Relaxed point defects in Sc6Nb3C8 (P-1)

Each is one defect in a periodic cell, named by the atoms that it adds and removes. Nearby atoms may have rearranged, and its site needn't be the most stable one. Unless it was free, the lattice is the bulk crystal's, which may come from another functional.

One interstitial He atom (C24HeNb9Sc18, net moment 2 μB), relaxed in r2SCAN with the lattice free:
52
Lattice="4.6847 -1.702 -6.9996 1.8854 7.2599 6.9724 5.6108 -3.8203 7.0178" pbc="T T T"
Sc 5.682 -0.913 -4.88
Nb 5.627 1.911 -3.481
Nb 7.475 -2.167 -2.639
Sc 4.66 -0.793 -1.999
C 5.643 -2.839 -1.584
Sc 2.053 0.688 -1.233
C 8.383 -1.406 -0.821
Sc 4.678 2.174 -0.404
He 6.564 5.534 0.007
Sc 6.564 -2.175 0.467
Sc 7.542 3.311 0.454
C 7.539 -4.135 0.891
C 2.837 1.395 0.871
C 8.482 1.407 0.876
Sc 3.621 -0.688 1.26
Sc 9.244 -0.679 1.256
Sc 4.516 4.836 1.269
C 5.595 2.837 1.634
C 10.273 -2.718 1.657
Sc 6.583 0.773 2.065
C 7.462 -1.326 2.43
C 2.774 4.206 2.412
C 8.406 4.216 2.398
Nb 8.459 -3.388 2.704
Nb 3.778 2.154 2.713
C 4.649 0.128 3.133
C 10.268 0.126 3.118
C 5.607 5.667 3.097
Nb 5.617 -1.932 3.542
Nb 6.563 3.635 3.512
C 1.912 1.576 3.937
C 7.531 1.575 3.921
C 6.573 -3.965 3.957
Nb 8.402 -0.451 4.342
Nb 3.721 5.091 4.35
C 9.405 -2.503 4.642
C 4.717 3.028 4.624
C 3.773 -2.513 4.656
Sc 11.182 0.914 4.934
Sc 5.597 0.929 4.989
C 6.584 -1.135 5.42
C 1.906 4.42 5.398
Sc 2.936 2.382 5.799
Sc 8.559 2.39 5.794
C 9.343 0.308 6.183
C 4.64 5.838 6.163
Sc 4.637 -1.608 6.6
Sc 5.615 3.878 6.588
Sc 7.502 -0.472 7.458
C 6.537 4.541 8.638
Sc 7.519 2.496 9.053
Nb 4.704 3.87 9.693
